Relaxed structures: I4/mmm In(110) on Pm-3n Nb3Sn(100)

5 cells of In(110) on 2 of Nb3Sn(100), with [1-13] along [011]; the film is strained by +1.2% and +0.2% in the plane and −1.2% along its normal. The learned potential PET-MAD placed the film on the substrate, for up to three pairs of terminations. DFT then relaxed up to 6 Å on each side of the interface, with the rest of the substrate held and the rest of the film rigid, and the same atoms of each slab alone.

The interface (In25Nb30Sn10), relaxed in r2SCAN+rVV10:
65
Lattice="5.2912 5.2912 0 -5.2912 5.2912 0 0 0 35.84" pbc="T T F"
Sn -2.651 7.929 6.603
Sn 2.641 7.929 6.603
Nb -4.048 5.28 6.902
Nb -1.253 5.284 6.911
Nb 1.244 5.28 6.902
Nb 4.038 5.284 6.911
Nb -0.005 2.641 7.931
Nb -0.005 7.933 7.931
Nb -2.648 3.971 9.297
Nb 2.643 3.972 9.297
Nb -2.647 6.607 9.303
Nb 2.644 6.607 9.303
Sn 0 5.288 9.447
Sn 0 10.58 9.447
Nb -0.003 2.642 10.654
Nb -0.003 7.933 10.654
Sn -2.646 2.646 11.988
Sn 2.646 2.646 11.988
Nb -3.968 5.291 11.988
Nb -1.323 5.291 11.988
Nb 1.323 5.291 11.988
Nb 3.968 5.291 11.988
Nb -0.002 2.629 13.296
Nb -0.006 7.911 13.296
Nb -2.652 3.992 14.585
Sn 0.011 5.262 14.622
Nb -2.651 6.559 14.598
Nb 2.643 6.554 14.568
Sn -0.016 10.552 14.618
Nb 2.641 3.957 14.656
Nb 0.001 2.607 16.031
Nb -0.016 7.901 16.035
Sn 2.64 7.88 17.093
Nb -3.997 5.204 17.206
Nb -1.306 5.215 17.211
Sn -2.656 7.808 17.235
Nb 1.309 5.255 17.305
Nb 3.954 5.256 17.282
Nb -0.098 2.866 18.663
Nb 0.072 8.157 18.67
In -2.659 4.231 19.684
In 2.641 3.778 19.779
In 2.617 6.704 19.827
In 0.062 0.288 19.924
In -0.105 5.576 19.963
In 1.02 2.312 21.856
In -1.083 7.583 21.893
In -1.118 4.307 22.464
In -4.253 4.391 22.456
In 2.976 5.852 22.709
In -0.125 1.661 24.878
In 0.933 4.835 24.878
In -2.242 5.894 24.878
In 1.991 8.01 24.878
In -1.183 9.068 24.878
In 1.992 2.714 27.185
In -1.182 3.772 27.185
In -4.357 4.83 27.185
In 3.051 5.888 27.185
In -0.124 6.946 27.185
In -0.124 1.659 29.493
In 0.934 4.834 29.493
In -2.24 5.892 29.493
In 1.993 8.009 29.493
In -1.182 9.067 29.493

The strained slab of I4/mmm In(110) alone (In25), relaxed in r2SCAN+rVV10:
25
Lattice="5.2912 5.2912 0 -5.2912 5.2912 0 0 0 22.4" pbc="T T F"
In -0.311 1.374 6.415
In 0.758 4.547 6.426
In -2.405 5.609 6.414
In 1.82 7.733 6.419
In -1.358 8.781 6.402
In 1.817 2.435 8.815
In -1.359 3.5 8.829
In -4.535 4.561 8.817
In 2.873 5.612 8.822
In -0.299 6.681 8.823
In -0.303 1.401 11.21
In 0.755 4.576 11.21
In -2.419 5.634 11.21
In 1.814 7.751 11.21
In -1.361 8.809 11.21
In 1.815 2.454 13.517
In -1.36 3.512 13.517
In -4.535 4.571 13.517
In 2.873 5.629 13.517
In -0.302 6.687 13.517
In -0.302 1.4 15.825
In 0.757 4.575 15.825
In -2.418 5.633 15.825
In 1.815 7.749 15.825
In -1.36 8.808 15.825

The interface (In25Nb30Sn10), relaxed in r2SCAN+rVV10:
65
Lattice="5.2912 5.2912 0 -5.2912 5.2912 0 0 0 38.4" pbc="T T F"
Nb -0.02 2.636 7.506
Nb -0.02 7.927 7.506
Sn -0.002 5.283 8.492
Sn -0.002 10.574 8.492
Nb -2.647 3.886 8.765
Nb 2.644 3.886 8.765
Nb -2.649 6.684 8.777
Nb 2.642 6.684 8.777
Nb 0.001 2.639 9.943
Nb 0.001 7.93 9.943
Nb -3.968 5.288 11.269
Nb -1.322 5.29 11.268
Nb 1.323 5.288 11.269
Nb 3.969 5.29 11.268
Sn -2.643 2.644 11.385
Sn -2.644 7.935 11.385
Nb 0 2.646 12.637
Nb 0 7.937 12.637
Sn 0 0 13.96
Nb -2.646 3.968 13.96
Nb 2.646 3.968 13.96
Sn 0 5.291 13.96
Nb -2.646 6.614 13.96
Nb 2.646 6.614 13.96
Nb -0.011 2.643 15.288
Nb -0.001 7.936 15.281
Sn 2.637 2.651 16.563
Nb -3.952 5.29 16.594
Nb -1.354 5.293 16.578
Nb 1.336 5.293 16.6
Nb 3.938 5.292 16.578
Sn 2.64 7.936 16.603
Nb -0.02 2.643 17.948
Nb 0.002 7.927 17.932
Sn 5.262 5.285 19.143
Nb -2.68 6.588 19.116
Nb -2.672 3.98 19.236
Nb 2.63 3.973 19.167
Sn -0.026 5.282 19.155
Nb 2.612 6.598 19.228
In -0.32 7.882 20.819
In 0.328 2.675 20.887
In 2.848 4.879 21.926
In -2.778 5.623 21.873
In 2.625 7.916 21.905
In -0.49 7.027 23.743
In 1.748 2.422 23.896
In -0.774 4.025 23.896
In 0.03 10.037 23.942
In 2.645 6.642 24.535
In -0.526 2.538 26.69
In 3.707 4.655 26.69
In 0.533 5.713 26.69
In -2.642 6.771 26.69
In 1.591 8.888 26.69
In 1.592 3.591 28.997
In -1.583 4.649 28.997
In -4.757 5.708 28.997
In 2.65 6.766 28.997
In -0.525 7.824 28.997
In -0.524 2.537 31.305
In 3.709 4.653 31.305
In 0.534 5.712 31.305
In -2.641 6.77 31.305
In 1.592 8.886 31.305
